Relaxed structures: Pbam Ti9Se2(010) on I4/mmm TaNi2(001)

2 cells of Ti9Se2(010) on 5 of TaNi2(001), with [001] along [2-10]; the film is strained by +3.1% and +1.0% in the plane and −1.9% along its normal. The learned potential PET-MAD placed the film on the substrate, for up to three pairs of terminations. DFT then relaxed up to 6 Å on each side of the interface, with the rest of the substrate held and the rest of the film rigid, and the same atoms of each slab alone.

The interface (30 Ni, 8 Se, 15 Ta and 36 Ti atoms), relaxed in r2SCAN+rVV10:
89
Lattice="3.1348 6.2696 0 -6.2696 3.1348 0 0 0 38.4" pbc="T T F"
Ni -1.573 1.565 6.555
Ni -4.708 4.7 6.555
Ni -1.573 4.7 6.555
Ni 1.562 4.7 6.555
Ni -1.573 7.835 6.555
Ta -3.139 3.131 7.781
Ta -0.004 3.131 7.781
Ta -3.139 6.266 7.781
Ta -0.004 6.266 7.781
Ta 3.13 6.266 7.781
Ni -1.57 1.569 9.133
Ni -4.704 4.704 9.133
Ni -1.57 4.704 9.133
Ni 1.565 4.704 9.133
Ni -1.57 7.838 9.133
Ni -0.002 0.001 10.399
Ni -3.137 3.136 10.399
Ni -0.002 3.136 10.399
Ni -3.137 6.27 10.399
Ni -0.002 6.27 10.399
Ta -1.567 1.567 11.704
Ta -4.702 4.702 11.704
Ta -1.567 4.702 11.704
Ta 1.567 4.702 11.704
Ta -1.567 7.837 11.704
Ni -6.237 3.141 13.019
Ni -3.121 3.145 13.039
Ni -0.004 3.126 12.994
Ni -3.148 6.28 13.003
Ni -0.009 6.244 13.069
Ni -1.613 1.524 14.32
Ni -4.699 4.698 14.288
Ni -1.575 4.71 14.336
Ni 1.625 4.77 14.309
Ni -1.542 7.808 14.331
Ta 0.039 3.236 15.466
Ta 0.002 0.031 15.607
Ta -3.194 3.078 15.609
Ta -3.084 6.223 15.559
Ta 0.04 6.252 15.791
Ni -1.306 1.774 16.798
Ni 1.76 4.459 16.883
Ni -4.745 4.858 16.865
Ni -1.835 7.938 16.989
Ni -1.98 4.551 17.123
Se -0.497 5.767 18.486
Ti 0.319 3.238 18.628
Ti 2.139 6.237 18.587
Se -2.217 2.521 18.717
Ti -3.146 6.636 18.808
Ti -4.547 3.863 19.036
Ti -2.036 4.543 20.258
Ti -0.641 7.567 20.265
Ti -0.809 1.806 20.848
Ti 0.768 5.011 20.846
Ti -4.527 5.695 21.134
Ti -2.967 8.76 21.158
Ti -3.724 3.311 22.205
Ti -2.181 6.429 22.287
Ti -0.873 3.837 22.635
Ti 0.668 6.981 22.648
Ti 0.167 1.36 23.484
Ti 1.734 4.495 23.484
Se -2.233 2.558 24.416
Se -0.666 5.692 24.416
Ti -3.288 5.031 24.572
Ti -1.721 8.166 24.572
Ti -0.148 3.458 25.809
Ti 1.419 6.593 25.809
Se -5.368 4.125 25.969
Se -3.8 7.26 25.969
Ti -2.97 2.934 26.897
Ti -1.403 6.069 26.897
Ti -4.031 5.416 27.727
Ti -2.464 8.551 27.727
Ti -0.558 1.715 28.131
Ti 1.009 4.849 28.131
Ti -1.45 4.121 29.07
Ti 0.118 7.256 29.07
Ti -3.983 3.432 29.639
Ti -2.416 6.567 29.639
Ti 0.996 2.9 30.131
Ti 2.563 6.035 30.131
Ti -1.618 2.247 30.989
Ti -0.051 5.382 30.989
Ti -2.806 4.801 31.641
Ti -1.239 7.936 31.641
Se -5.379 4.127 31.873
Se -3.812 7.262 31.873

The strained slab of Pbam Ti9Se2(010) alone (8 Se and 36 Ti atoms), relaxed in r2SCAN+rVV10:
44
Lattice="3.1348 6.2696 0 -6.2696 3.1348 0 0 0 26.88" pbc="T T F"
Se -1.882 2.404 6.679
Se -0.315 5.539 6.679
Ti 0.676 3.084 7.037
Ti 2.244 6.219 7.037
Ti -4.379 3.654 7.53
Ti -2.813 6.786 7.531
Ti -1.839 4.342 8.46
Ti -0.272 7.477 8.46
Ti -0.605 1.766 9.086
Ti 0.963 4.901 9.086
Ti -4.34 5.592 9.458
Ti -2.771 8.726 9.457
Ti -3.506 3.215 10.39
Ti -1.938 6.35 10.39
Ti -0.685 3.766 10.894
Ti 0.882 6.901 10.894
Ti 0.352 1.292 11.731
Ti 1.92 4.427 11.731
Se -2.048 2.49 12.663
Se -0.48 5.624 12.663
Ti -3.103 4.963 12.819
Ti -1.535 8.098 12.819
Ti 0.037 3.39 14.056
Ti 1.605 6.525 14.056
Se -5.182 4.057 14.216
Se -3.615 7.191 14.216
Ti -2.784 2.866 15.145
Ti -1.217 6.001 15.145
Ti -3.846 5.348 15.974
Ti -2.279 8.483 15.974
Ti -0.373 1.647 16.378
Ti 1.195 4.781 16.378
Ti -1.264 4.053 17.317
Ti 0.303 7.188 17.317
Ti -3.798 3.364 17.887
Ti -2.23 6.499 17.887
Ti 1.181 2.832 18.379
Ti 2.749 5.967 18.379
Ti -1.433 2.179 19.236
Ti 0.135 5.314 19.236
Ti -2.621 4.733 19.888
Ti -1.053 7.868 19.888
Se -5.194 4.059 20.12
Se -3.626 7.194 20.12
